Relaxed structures from a DFT study of the gas-phase reaction MoOF4 + Si(OSiH3)3 → MoOF3 + SiF(OSiH3)3; second reactant: a molecular model of an E′ centre, surface modeled: silica

They can include metastable forms and fragments. Learned potentials proposed many of the starting structures.

The products' complex (4 F, 9 H, 1 Mo, 4 O and 4 Si atoms, doublet), relaxed in ωB97X-D3(BJ):
22
pbc="F F F"
Mo -1.304 -2.419 0.351
F -0.288 -3.467 -0.847
F -1.744 -3.955 1.312
F -0.765 -1.567 1.961
F 1.821 -0.796 1.366
O -2.737 -1.877 -0.235
Si -1.298 1.235 2.395
H -0.946 0.642 3.701
H -1.553 2.687 2.548
H -2.483 0.586 1.79
O -0.015 1.123 1.345
Si 0.897 0.137 0.495
O -0.024 -0.868 -0.482
Si 0.132 -0.912 -2.187
H 1.427 -1.525 -2.531
H 0.056 0.491 -2.649
H -1.03 -1.67 -2.678
O 1.83 0.945 -0.534
Si 1.974 2.478 -1.143
H 2.61 2.359 -2.475
H 2.816 3.286 -0.232
H 0.627 3.085 -1.27

The reactants' complex (4 F, 9 H, 1 Mo, 4 O and 4 Si atoms, doublet), relaxed in ωB97X-D3(BJ):
22
pbc="F F F"
Mo -2.276 -0.271 -1.73
F -2.49 0.662 -0.146
F -1.421 -1.125 -3.123
F -1.974 -1.778 -0.692
F -1.891 1.348 -2.526
O -3.836 -0.487 -2.165
Si -1.639 -0.429 2.548
H -1.163 -0.992 3.837
H -2.658 -1.328 1.964
H -2.192 0.925 2.772
O -0.328 -0.301 1.552
Si 0.594 -0.75 0.31
O 2.095 -0.139 0.5
Si 3.194 0.223 1.679
H 2.605 1.192 2.635
H 3.58 -1.016 2.399
H 4.377 0.815 1.013
O 0.058 -0.018 -1.11
Si 1.124 0.721 -2.205
H 1.491 2.05 -1.67
H 2.319 -0.14 -2.342
H 0.43 0.839 -3.498
